Relaxed surfaces of CaIrO3 (P21/c)

Miller indices refer to the conventional cell with roughly a = 3.2 Å, b = 11.0 Å, c = 6.4 Å, beta = 93.3°. A slab's termination, or an adsorbate's site, needn't be the most stable one. Unless it was free, the lattice is the bulk crystal's, which may come from another functional.

A (11-3) slab (24 Ca, 24 Ir and 72 O atoms), relaxed in r2SCAN:
120
Lattice="11.2761 0 0 -2.6436 11.1731 0 0 0 27.2848" pbc="T T F"
O 5.727 3.232 7.739
Ca 3.609 2.443 7.842
O 3.602 4.701 8.1
O 1.442 2.596 8.478
O 2.989 0.29 8.583
O 10.513 1.239 8.565
Ir 5.458 4.941 8.597
O 7.373 5.538 8.676
Ir 1.052 0.703 8.808
Ca -0.579 3.567 8.939
Ca 6.584 1.879 9.436
O -1.814 9.861 9.368
O 8.374 0.015 9.497
O 8.538 3.105 9.527
O 1.471 5.54 9.49
Ir 7.513 10.704 9.576
Ir 3.3 5.917 9.685
Ca 8.513 7.589 9.658
O 5.229 6.679 9.782
O 4.159 2.205 10.12
O 6.137 4.171 10.3
O 6.929 8.945 10.266
Ir 8.053 4.748 10.397
O 9.961 5.342 10.388
O 3.026 11.035 10.406
Ir 3.744 0.334 10.49
O 1.828 0.922 10.629
Ca 4.632 8.957 10.586
Ca 2.088 3.381 10.674
O 2.824 7.415 10.866
O 0.901 9.536 11.128
O -0.161 2.888 11.167
Ca 0.593 7.107 11.164
Ir -1.018 10.181 11.26
Ca 9.071 1.618 11.362
O 4.061 5.219 11.407
O 8.373 10.784 11.404
Ir 5.941 5.804 11.512
O 7.855 6.446 11.599
O -1.547 8.379 11.725
O 6.798 1.905 11.912
O 8.743 3.876 12.146
Ir -0.618 4.492 12.175
O 1.314 5.014 12.238
O 5.626 10.731 12.297
Ir 6.339 0.073 12.356
O 4.405 0.63 12.438
Ca 4.772 3.047 12.392
Ca 7.347 8.769 12.534
O 5.438 7.338 12.574
O 2.477 2.569 12.933
O 3.562 9.29 12.974
Ca 0.46 1.292 13.135
Ca 3.164 6.838 13.072
Ir 1.624 9.862 13.058
O -0.308 10.413 13.186
O 6.657 4.983 13.277
Ir 8.577 5.531 13.324
O -0.759 6.119 13.409
O 1.125 8.058 13.535
O 9.449 1.62 13.75
O 0.057 3.56 13.875
Ir 1.997 4.147 13.961
O 3.917 4.695 14.007
O 8.238 10.438 14.099
Ca 7.411 2.84 14.213
Ca -1.162 8.387 14.15
Ir 6.307 10.99 14.227
O 7.012 0.388 14.311
O 8.097 7.11 14.352
O 5.136 2.341 14.711
Ca 3.227 0.91 14.751
O 6.169 9.048 14.847
Ca 5.802 6.632 14.892
Ir 4.235 9.605 14.929
O 9.26 4.665 15.046
O 2.305 10.12 14.988
Ir -0.084 5.187 15.11
O 1.831 5.802 15.139
O 3.776 7.773 15.373
O 0.845 1.3 15.56
O 2.719 3.233 15.686
Ir 4.633 3.874 15.773
O 6.513 4.459 15.878
Ca 1.504 8.06 15.923
O -0.442 10.068 15.881
Ir -2.328 10.671 16.025
Ca 9.981 2.571 16.12
O -0.541 6.791 16.118
O 9.673 0.143 16.157
O 7.751 2.263 16.419
Ca 8.487 6.297 16.611
Ca 5.942 0.721 16.698
O 8.747 8.757 16.656
Ir 6.83 9.345 16.795
O 0.614 4.337 16.896
Ir 2.521 4.93 16.888
O 4.905 9.816 16.879
O 3.646 0.734 17.019
O 4.438 5.508 16.984
O 6.415 7.474 17.165
O 5.345 2.999 17.503
Ca 2.061 2.09 17.627
Ir 7.275 3.762 17.6
Ir 0.418 10.148 17.709
O 9.103 4.139 17.794
O 2.036 6.573 17.757
Ca 3.99 7.8 17.849
O 2.2 9.664 17.788
O -1.531 10.991 17.916
Ca -0.123 6.111 18.345
Ir -1.754 8.976 18.477
O 3.202 4.141 18.609
Ir 5.116 4.737 18.688
O 0.061 8.439 18.72
O 7.585 9.389 18.702
O 9.132 7.082 18.807
O 6.972 4.977 19.185
Ca 6.965 7.235 19.442
O 4.847 6.447 19.545

A (132) slab (24 Ca, 24 Ir and 72 O atoms), relaxed in r2SCAN:
120
Lattice="9.3416 0 0 -2.3304 12.8567 0 0 0 26.8518" pbc="T T F"
O 3.535 4.755 6.932
O 6.078 2.228 7.903
Ca 3.939 2.829 8.01
O 1.169 8.885 8.238
Ir 2.614 5.596 8.251
O -1.636 9.884 8.411
O 8.418 3.584 8.477
Ca 3.27 9.385 8.489
O 2.037 11.445 8.534
O 0.794 5.94 8.64
Ir 0.355 10.57 8.553
O -0.778 12.192 8.692
O 1.891 3.883 8.934
O 3.601 6.995 8.89
Ca 6.186 0.227 9.027
O 4.809 10.969 9.066
Ir 6.828 11.57 9.135
Ir 6.753 3.388 9.249
O 8.54 0.499 9.435
Ca 6.07 6.433 9.584
O 3.691 1.244 9.748
Ir 0.213 4.437 9.811
Ca 1.302 1.552 9.889
O 4.719 3.812 9.889
O -1.372 7.571 10.101
Ca 0.917 7.781 10.216
O 5.341 8.657 10.225
Ir 7.283 9.367 10.332
O -0.175 10.073 10.415
O 7.646 4.86 10.47
O 6.234 1.978 10.641
O 2.469 9.737 10.882
Ir 4.417 10.388 10.932
Ca 1.42 11.955 10.926
O 6.329 11.055 10.991
Ir 4.343 2.359 11.215
O -0.227 2.932 11.188
O 1.078 5.514 11.257
O 3.796 12.18 11.312
Ca 3.436 5.218 11.392
O 1.422 0.058 11.686
Ca 8.343 0.523 11.814
O 2.399 2.661 11.773
Ir 7.225 3.349 11.8
O 5.61 6.391 11.811
O 2.98 7.485 12.11
Ir 4.927 8.184 12.185
Ca 8.059 6.654 12.258
O 6.861 8.852 12.257
O 5.273 3.723 12.439
O 4.006 0.844 12.509
O 0.13 8.599 12.769
Ir 2.082 9.221 12.784
Ca -1.007 10.789 12.787
O 4.031 9.904 12.86
Ir 2.078 1.203 13.119
O 6.87 1.901 13.15
Ca 0.953 4.059 13.078
O 1.419 11.005 13.137
O 7.927 4.49 13.217
O 6.095 11.773 13.635
O 0.141 1.505 13.702
Ir 4.933 2.204 13.732
O 3.262 5.258 13.715
Ca 3.728 12.205 13.774
O 0.65 6.36 13.992
Ca 5.688 5.474 14.065
Ir 2.598 7.042 14.067
O 4.551 7.664 14.083
O 3.005 2.563 14.343
O -0.592 12.54 14.413
O 7.161 7.411 14.595
Ca 5.963 9.61 14.594
Ir -0.246 8.079 14.667
O 1.7 8.778 14.742
Ca 8.01 2.884 15.038
O -0.929 9.872 15.041
Ir 9.127 0.058 15.051
O 4.612 0.745 15.079
O 5.589 3.348 15.166
O 0.885 4.083 15.54
Ca 1.244 11.045 15.46
Ir 2.668 1.047 15.637
O 3.603 10.749 15.595
O 7.238 0.475 15.663
Ca 3.261 4.309 15.926
O 7.693 5.208 15.861
Ir 0.264 5.875 15.919
O 2.211 6.526 15.97
O 0.777 1.428 16.211
O 4.856 6.19 16.437
O 6.376 11.404 16.382
Ir 6.739 6.896 16.519
O -0.66 7.606 16.627
Ca 3.764 8.482 16.636
O 6.053 8.693 16.75
Ca 5.709 1.854 16.963
Ir 4.468 11.826 17.041
O -0.038 12.451 16.963
O 3.32 2.162 17.103
Ca -1.389 9.831 17.267
O 7.812 2.908 17.417
Ir 0.258 0.018 17.603
Ir 7.195 4.693 17.717
Ca 0.825 3.18 17.825
O -0.128 5.294 17.786
O 2.789 12.38 17.917
O 1.08 9.268 17.962
O 5.459 4.072 18.16
O 3.886 10.323 18.212
O 2.644 4.818 18.317
Ir 4.325 5.694 18.299
O 6.317 6.379 18.441
Ca 1.411 6.878 18.363
O 5.604 12.679 18.375
O 3.512 7.378 18.614
Ir 2.066 10.668 18.6
Ca 3.072 0.578 18.842
O 0.933 1.178 18.949
O 1.145 11.508 19.92
